Relaxed structures from a DFT study of a free-standing 0.71 nm thick (100) film of CoSi2 (Fm-3m); 5 atomic layers, both faces Si-terminated, with 7.1 H atoms/nm² adsorbed in an ordered layer on the top face

They can include metastable forms, forms that only their symmetry keeps from distorting, and reference structures, such as a clean host or a free molecule. Many lattices were held, and may come from another functional.

A film (2 Co, 1 H and 6 Si atoms), relaxed in PBEsol:
9
Lattice="3.757 0 0 0 3.757 0 0 0 20.3" pbc="T T F"
Si 3.735 1.847 7.33
Si 1.854 3.727 7.329
Co 1.857 1.849 8.683
Si 3.736 1.851 9.971
Si 1.859 3.728 9.97
Co 3.739 3.729 11.338
Si 3.74 1.852 12.613
Si 1.86 3.73 12.61
H 1.863 1.855 13.387

A film (2 Co, 1 H and 6 Si atoms), relaxed in PBEsol:
9
Lattice="3.757 0 0 0 3.757 0 0 0 20.3" pbc="T T F"
Si 3.619 2.017 7.544
Si 1.729 0.132 7.573
Co 1.737 2.014 8.894
Si 1.812 0.14 10.189
Si 3.613 1.952 10.195
Co 3.719 0.06 11.545
H 1.126 2.883 11.852
Si 3.546 1.944 12.943
Si 1.778 0.189 13.247

A film (2 Co, 1 H and 6 Si atoms), relaxed in PBEsol:
9
Lattice="3.757 0 0 0 3.757 0 0 0 20.3" pbc="T T F"
Si 1.926 0.007 7.455
Si 0.042 1.886 7.497
Co 1.923 1.886 8.79
Si 1.901 0.007 10.102
Si 0.046 1.886 10.109
Co 0.023 0.007 11.453
Si 1.868 0.007 12.651
Si 3.489 1.886 12.83
H 0.189 1.886 14.265

A film (2 Co, 1 H and 6 Si atoms), relaxed in r2SCAN:
9
Lattice="3.757 0 0 0 3.757 0 0 0 20.3" pbc="T T F"
Si 1.926 0.007 7.455
Si 0.044 1.886 7.504
Co 1.926 1.886 8.794
Si 1.91 0.007 10.101
Si 0.051 1.886 10.11
Co 0.034 0.007 11.455
Si 1.881 0.007 12.63
Si 3.467 1.886 12.843
H 0.168 1.886 14.259
